Relaxed surfaces of GeTeZr2Rh2 (P-4m2)

Miller indices refer to the conventional cell with roughly a = 4.4 Å, c = 6.2 Å. A slab's termination, or an adsorbate's site, needn't be the most stable one. Unless it was free, the lattice is the bulk crystal's, which may come from another functional.

A (101) slab (4 Ge, 8 Rh, 4 Te and 8 Zr atoms), relaxed in PBEsol with the first 12 atoms held:
24
Lattice="4.3589 0 0 0 7.5309 0 0 0 27.4409" pbc="T T F"
Te 2.179 1.243 11.055
Ge 0 5.008 11.055
Rh 0 2.491 11.94
Rh 2.179 6.264 11.946
Zr 2.179 3.747 12.832
Zr 0 7.512 12.832
Ge 0 2.485 14.609
Te 2.179 6.251 14.609
Rh 2.179 3.741 15.5
Rh 0 7.499 15.495
Zr 2.179 1.224 16.386
Zr 0 4.989 16.386
Te 2.179 3.697 7.424
Ge 0 7.526 7.99
Rh 0 5.037 8.391
Rh 2.179 1.155 8.462
Zr 0 2.576 9.238
Zr 2.179 6.164 9.286
Ge 0 7.498 18.15
Te 2.179 3.721 18.203
Rh 0 4.992 19.039
Rh 2.179 1.194 19.066
Zr 2.179 6.306 19.818
Zr 0 2.371 19.889

A (112) slab (5 Ge, 10 Rh, 5 Te and 10 Zr atoms), relaxed in PBEsol:
30
Lattice="6.1644 0 0 0 8.7014 0 0 0 23.7079" pbc="T T F"
Te 3.169 2.165 7.312
Zr 0.02 2.231 7.555
Zr 0.014 6.427 7.568
Rh 1.512 0 7.657
Rh 1.495 4.326 7.658
Ge 2.883 6.499 7.699
Zr 3.081 0.04 9.648
Rh 4.681 2.172 9.671
Ge 0.008 4.329 9.717
Zr 3.103 4.278 9.674
Rh 4.662 6.49 9.662
Te 6.141 8.679 9.688
Rh 1.551 8.682 11.84
Zr 0.034 2.151 11.854
Ge 3.106 2.151 11.854
Rh 1.551 4.321 11.868
Zr 0.018 6.502 11.854
Te 3.092 6.502 11.854
Zr 3.103 0.023 14.034
Rh 4.681 2.13 14.037
Te 6.141 4.324 14.02
Rh 4.662 6.513 14.046
Ge 0.008 8.674 13.991
Zr 3.081 4.262 14.06
Ge 2.883 6.504 16.009
Rh 1.512 4.301 16.051
Zr 0.014 6.576 16.14
Rh 1.495 8.677 16.05
Zr 0.02 2.071 16.153
Te 3.169 2.136 16.396

A (100) slab (4 Ge, 8 Rh, 4 Te and 8 Zr atoms), relaxed in PBEsol with the first 12 atoms held:
24
Lattice="4.3589 0 0 0 6.1412 0 0 0 30.2561" pbc="T T F"
Zr 2.179 0 11.859
Te 2.179 3.071 11.859
Rh 0 4.601 11.859
Ge 0 0 14.038
Rh 2.179 1.54 14.038
Zr 0 3.071 14.038
Zr 2.179 0 16.218
Te 2.179 3.071 16.218
Rh 0 4.601 16.218
Ge 0 0 18.397
Rh 2.179 1.54 18.397
Zr 0 3.071 18.397
Te 2.179 3.002 7.289
Zr 2.179 0.018 7.651
Rh 0 4.675 7.665
Zr 0 3.091 9.619
Ge 0 0.031 9.724
Rh 2.179 1.514 9.694
Zr 2.179 6.126 20.545
Te 2.179 3.096 20.576
Rh 0 4.578 20.616
Ge 0 0.236 22.527
Rh 2.179 1.574 22.601
Zr 0 3.039 22.822

A (001) slab (3 Ge, 6 Rh, 3 Te and 6 Zr atoms), relaxed in PBEsol with the first 9 atoms held:
18
Lattice="4.3589 0 0 0 4.3589 0 0 0 31.8931" pbc="T T F"
Zr 0 0 12.111
Te 2.179 2.179 12.111
Rh 2.179 0 13.641
Ge 0 0 15.181
Zr 2.179 2.179 15.181
Rh 0 2.179 16.721
Zr 0 0 18.252
Te 2.179 2.179 18.252
Rh 2.179 0 19.782
Rh 2.179 0 7.736
Ge 0 0 9.042
Zr 2.179 2.179 9.025
Rh 0 2.179 10.591
Ge 0 0 21.275
Zr 2.179 2.179 21.345
Rh 0 2.179 22.786
Zr 0 0 24.18
Te 2.179 2.179 24.612

A (110) slab (5 Ge, 10 Rh, 5 Te and 10 Zr atoms), relaxed in PBEsol:
30
Lattice="6.1412 0 0 0 6.1644 0 0 0 30.411" pbc="T T F"
Rh 4.675 1.675 7.871
Te 3.022 6.083 8.89
Zr 3.017 3.091 9.015
Ge 0.088 3.161 9.099
Zr 0.005 6.126 9.158
Rh 1.555 1.512 10.614
Rh 4.595 4.638 10.619
Zr 0.005 3.072 12.134
Te 3.073 3.072 12.119
Ge 0.006 6.151 12.147
Zr 3.07 6.15 12.099
Rh 4.605 1.53 13.661
Rh 1.539 4.612 13.662
Ge 0 3.071 15.205
Zr 3.071 3.069 15.205
Zr 0 6.155 15.205
Te 3.071 6.154 15.205
Rh 1.537 1.53 16.75
Rh 4.603 4.612 16.749
Te 3.068 3.072 18.292
Zr 6.137 3.072 18.277
Zr 3.072 6.15 18.312
Ge 6.136 6.151 18.264
Rh 4.587 1.512 19.797
Rh 1.546 4.638 19.792
Ge 6.053 3.161 21.312
Zr 6.137 6.126 21.253
Zr 3.124 3.091 21.396
Te 3.119 6.083 21.521
Rh 1.466 1.675 22.54

A (201) slab (5 Ge, 10 Rh, 5 Te and 10 Zr atoms), relaxed in PBEsol with the first 10 atoms held:
30
Lattice="4.3589 0 0 0 13.033 0 0 0 25.2697" pbc="T T F"
Rh 2.179 5.781 11.096
Te 2.179 0.707 11.608
Zr 0 7.224 11.608
Rh 0 2.15 12.12
Zr 2.179 3.601 12.635
Ge 0 10.117 12.635
Rh 2.179 11.569 13.15
Te 2.179 6.495 13.662
Zr 0 13.011 13.662
Rh 0 7.937 14.174
Te 2.179 2.144 7.415
Rh 0 3.652 8.216
Zr 2.179 5.008 8.68
Ge 0 11.681 8.986
Rh 2.179 12.947 9.145
Te 2.179 7.897 9.358
Zr 0 1.49 9.485
Rh 0 9.375 10.102
Ge 0 4.361 10.647
Zr 2.179 10.727 10.608
Zr 2.179 9.405 14.608
Ge 0 2.92 14.681
Rh 2.179 4.353 15.226
Te 2.179 12.363 15.721
Zr 0 5.741 15.762
Rh 0 0.748 16.213
Zr 2.179 2.243 16.614
Ge 0 8.953 16.565
Rh 2.179 10.198 17.084
Zr 0 11.498 17.727

A (113) slab (12 Ge, 24 Rh, 12 Te and 24 Zr atoms), relaxed in PBEsol:
72
Lattice="6.1644 0 0 0 22.2004 0 0 0 25.2315" pbc="T T F"
Te 3.193 1.684 7.362
Zr 0.12 1.662 7.702
Rh 1.476 3.76 8.094
Rh 4.522 14.962 8.221
Zr 0.036 5.86 8.383
Ge 2.894 5.902 8.516
Zr 3.004 16.89 8.476
Ge 6.013 16.978 8.476
Rh 1.53 8.101 8.913
Rh 4.517 19.11 8.909
Te 3.224 10.274 8.979
Te 0.008 21.229 9.034
Zr 3.024 21.438 9.203
Zr 0.067 10.334 9.272
Rh 4.687 1.229 9.681
Rh 1.584 12.364 9.729
Zr 3.112 3.324 10.047
Ge 0.005 3.374 10.104
Zr 0.01 14.452 10.094
Ge 3.058 14.459 10.165
Rh 4.669 5.506 10.436
Rh 1.535 16.611 10.545
Zr 3.1 7.746 10.864
Te 6.151 7.673 10.893
Te 3.016 18.776 10.928
Zr 6.113 18.777 10.9
Rh 4.716 9.834 11.321
Rh 1.545 20.913 11.312
Zr 3.131 11.892 11.736
Zr 0.01 0.793 11.77
Ge 3.084 0.822 11.776
Ge 0.059 11.947 11.787
Rh 1.532 2.936 12.185
Rh 4.647 14.038 12.237
Zr 0.011 5.098 12.578
Te 3.068 5.102 12.559
Zr 3.093 16.196 12.654
Te 6.15 16.191 12.672
Rh 1.565 7.255 12.995
Rh 4.614 18.357 13.047
Ge 3.141 9.346 13.444
Zr 0.049 9.401 13.495
Ge 0.002 20.471 13.455
Zr 3.092 20.5 13.462
Rh 4.627 0.38 13.92
Rh 1.634 11.46 13.91
Zr 3.03 2.517 14.331
Te 6.098 2.517 14.303
Te 3.069 13.62 14.339
Zr 0.018 13.547 14.367
Rh 4.617 4.682 14.686
Rh 1.587 15.787 14.796
Zr 3.093 6.841 15.138
Ge 6.14 6.834 15.066
Ge 3.087 17.92 15.128
Zr 0.03 17.969 15.185
Rh 4.666 8.929 15.502
Rh 1.605 20.064 15.551
Zr 3.15 10.959 15.959
Zr 6.106 22.056 16.029
Te 3.09 0.064 16.197
Rh 1.435 2.183 16.323
Te 0.142 11.019 16.252
Rh 4.613 13.193 16.319
Ge 5.976 15.391 16.715
Ge 2.931 4.316 16.755
Zr 6.086 4.403 16.756
Zr 3.119 15.433 16.849
Rh 1.44 6.331 17.01
Rh 4.559 17.533 17.137
Zr 3.202 19.631 17.529
Te 0.111 19.61 17.869

A (103) slab (6 Ge, 12 Rh, 6 Te and 12 Zr atoms), relaxed in PBEsol with the first 14 atoms held:
36
Lattice="4.3589 0 0 0 14.4469 0 0 0 26.1259" pbc="T T F"
Rh 0 6.539 11.206
Rh 2.179 13.767 11.214
Te 2.179 1.943 11.673
Ge 0 9.167 11.673
Zr 2.179 7.194 12.6
Zr 0 14.417 12.6
Rh 0 2.594 13.059
Rh 2.179 9.821 13.067
Ge 0 5.221 13.526
Te 2.179 12.445 13.526
Zr 2.179 3.248 14.453
Zr 0 10.472 14.453
Rh 2.179 5.876 14.92
Rh 0 13.095 14.912
Rh 0 14.285 7.761
Te 2.179 9.609 7.923
Ge 0 2.286 8.315
Zr 2.179 0.467 8.879
Zr 0 7.963 8.997
Rh 2.179 3.083 9.36
Rh 0 10.495 9.421
Te 2.179 5.827 9.642
Ge 0 13.038 9.919
Zr 0 3.932 10.735
Zr 2.179 11.125 10.696
Ge 0 1.25 15.318
Te 2.179 8.46 15.396
Zr 0 6.395 16.324
Zr 2.179 13.746 16.349
Rh 2.179 1.852 16.709
Rh 0 9.118 16.739
Ge 0 11.77 17.227
Te 2.179 4.55 17.363
Zr 0 2.531 17.863
Zr 2.179 9.887 18.044
Rh 2.179 12.262 18.422
